Relaxed structures: In0.0625Ga0.9375As0.8125P0.1875/Ge on GaAs(110)

Each layer is strained to the substrate's lattice, and an alloy is one quasirandom cell.

Bulk In0.0625Ga0.9375As0.8125P0.1875, strained in its (110) plane (13 As, 15 Ga, 1 In and 3 P atoms), relaxed in r2SCAN+rVV10:
32
Lattice="7.9917 0 0 0 11.302 0 0 0 7.9612" pbc="T T T"
Ga 3.954 11.292 0.949
As 2.014 4.239 0.979
As 5.977 4.24 0.98
Ga 0 5.638 0.983
Ga 3.996 5.684 0.952
P 2.108 9.808 0.978
As 5.889 9.811 0.98
In 0.043 11.249 0.989
As 3.987 1.4 2.975
Ga 2.023 2.858 3.001
Ga 5.964 2.851 2.995
As 3.991 7.05 2.993
As 0.012 7.077 2.977
Ga 2.03 8.5 2.955
Ga 5.972 8.462 3.001
As 0.002 1.487 3.066
Ga 3.993 0.034 5.017
As 2.026 4.264 4.993
As 5.965 4.265 4.993
Ga 0.007 5.654 4.986
Ga 3.988 5.696 5.022
As 2.012 9.89 4.989
As 5.98 9.892 4.991
Ga 0.001 11.296 4.987
As 0.002 1.488 6.889
P 3.986 1.4 6.972
Ga 2.057 2.808 6.951
Ga 5.929 2.8 6.958
As 0.008 7.08 6.972
P 3.989 7.053 6.961
Ga 5.934 8.415 6.951
Ga 2.061 8.452 6.993

A superlattice of the two layers (26 As, 30 Ga, 64 Ge, 2 In and 6 P atoms), relaxed in r2SCAN:
128
Lattice="7.9917 0 0 0 11.302 0 0 0 31.9097" pbc="T T T"
As 1.995 4.194 1.017
As 5.996 4.192 1.021
Ga 3.997 5.621 0.977
Ga 7.991 5.63 0.979
P 2.086 9.752 1.019
As 5.909 9.77 1.019
Ga 3.944 11.225 0.98
In 0.05 11.25 0.953
As 3.985 1.309 3.018
Ga 5.968 2.748 3.012
Ga 2.016 2.758 3.017
As 0.012 6.988 3.019
As 3.992 6.96 3.033
Ga 2.025 8.4 2.975
Ga 5.978 8.365 3.016
As 0.002 1.392 3.101
As 2.027 4.181 5.001
As 5.963 4.179 5.001
Ga 0.005 5.563 5.015
As 2.015 9.807 4.999
As 5.976 9.81 5
Ga 0.002 11.205 5.019
Ga 3.99 5.615 5.061
Ga 3.992 11.256 5.057
As 0.004 1.399 6.922
P 3.986 1.32 7.002
Ga 2.056 2.726 6.961
Ga 5.931 2.716 6.967
As 0.008 6.998 6.991
P 3.99 6.972 6.993
Ga 5.935 8.334 6.96
Ga 2.061 8.369 6.999
As 2.012 4.159 8.948
As 5.979 4.158 8.944
Ga 3.996 5.598 8.937
P 2.108 9.728 8.938
As 5.889 9.732 8.948
Ga 3.952 11.21 8.931
Ga 0 5.558 8.959
In 0.043 11.172 8.997
As 0.013 6.997 10.949
Ga 2.033 8.414 10.903
As 3.985 1.323 10.95
Ga 2.024 2.783 10.97
Ga 5.962 2.769 10.955
As 3.99 6.961 10.98
Ga 5.97 8.375 10.96
As 0.004 1.414 11.081
Ga 0.003 5.559 12.945
As 2.014 9.809 12.919
As 5.978 9.809 12.941
As 2.02 4.171 12.968
As 5.971 4.172 12.951
Ga 3.993 5.606 13.014
Ga 0.001 11.202 12.994
Ga 3.994 11.25 12.984
As -0.001 1.375 14.939
P 3.997 1.363 14.91
P 3.996 7.029 14.924
As 7.99 7.032 14.904
Ga 2.048 8.418 14.941
Ga 2.051 2.756 14.965
Ga 5.942 2.762 14.955
Ga 5.943 8.419 14.957
Ge 3.997 0.06 16.894
Ge 2.016 4.267 16.876
Ge 5.976 4.267 16.872
Ge 0 5.657 16.928
Ge 3.996 5.714 16.898
Ge 2.013 9.918 16.867
Ge 5.979 9.918 16.877
Ge 0 0.005 16.952
Ge 0 1.503 18.893
Ge 3.996 1.507 18.884
Ge 2.002 2.922 18.912
Ge 5.99 2.923 18.91
Ge 0 7.152 18.883
Ge 3.996 7.157 18.887
Ge 2.002 8.571 18.906
Ge 5.99 8.571 18.911
Ge 0 0.09 20.891
Ge 3.996 0.08 20.882
Ge 1.996 4.323 20.913
Ge 5.996 4.323 20.913
Ge 0 5.742 20.892
Ge 3.996 5.732 20.882
Ge 1.995 9.972 20.912
Ge 5.997 9.973 20.912
Ge 0 1.502 22.885
Ge 3.995 1.497 22.887
Ge 1.999 2.914 22.909
Ge 5.993 2.913 22.911
Ge 3.996 7.148 22.883
Ge 0 7.15 22.897
Ge 1.999 8.564 22.915
Ge 5.993 8.562 22.91
Ge 0 0.086 24.873
Ge 3.996 0.088 24.893
Ge 1.999 4.324 24.909
Ge 5.992 4.325 24.912
Ge 0 5.737 24.898
Ge 3.995 5.741 24.887
Ge 1.997 9.976 24.918
Ge 5.994 9.976 24.907
Ge 3.997 1.496 26.896
Ge 7.99 1.492 26.864
Ge 1.996 2.906 26.906
Ge 5.996 2.911 26.914
Ge 7.99 7.147 26.9
Ge 3.997 7.161 26.88
Ge 1.994 8.564 26.927
Ge 5.997 8.568 26.911
Ge 0 0.094 28.859
Ge 3.995 0.092 28.901
Ge 2.007 4.341 28.891
Ge 5.984 4.339 28.911
Ge 0.003 5.747 28.907
Ge 3.992 5.75 28.869
Ge 1.999 9.981 28.936
Ge 5.993 9.979 28.917
Ge 0.007 1.512 30.827
Ge 3.983 1.424 30.949
Ge 2.017 2.88 30.852
Ge 5.971 2.861 30.868
Ge 0.008 7.098 30.946
Ge 3.991 7.065 30.918
Ge 2.018 8.508 30.918
Ge 5.979 8.474 30.861
